Relaxed crystal structures

SrHf(PO4)2 (C2/m), relaxed in r2SCAN:
{"group": "C2/m", "cell": {"a": 8.315, "b": 5.318, "c": 7.528, "beta": 92.39}, "sites": [["Sr", "2a", 0, 0, 0], ["Hf", "2c", 0, 0, 0.5], ["P", "4i", 0.3636, 0, 0.7277], ["O", "4i", 0.2358, 0, 0.575], ["O", "4i", 0.2985, 0, 0.9111], ["O", "8j", 0.0304, 0.2625, 0.2977]]}

SrHf(AsO4)2 (C2/m), relaxed in r2SCAN:
{"group": "C2/m", "cell": {"a": 8.433, "b": 5.583, "c": 7.578, "beta": 92.24}, "sites": [["Sr", "2a", 0, 0, 0], ["Hf", "2c", 0, 0, 0.5], ["As", "4i", 0.3667, 0, 0.7268], ["O", "4i", 0.2374, 0, 0.5525], ["O", "4i", 0.2939, 0, 0.9258], ["O", "8j", 0.0193, 0.2503, 0.296]]}

BaGe(PO4)2 (C2/m), relaxed in r2SCAN:
{"group": "C2/m", "cell": {"a": 7.979, "b": 5.091, "c": 7.736, "beta": 95.07}, "sites": [["Ba", "2a", 0, 0, 0], ["Ge", "2c", 0, 0, 0.5], ["P", "4i", 0.3694, 0, 0.696], ["O", "4i", 0.2291, 0, 0.5493], ["O", "4i", 0.3174, 0, 0.8794], ["O", "8j", 0.0189, 0.253, 0.3244]]}
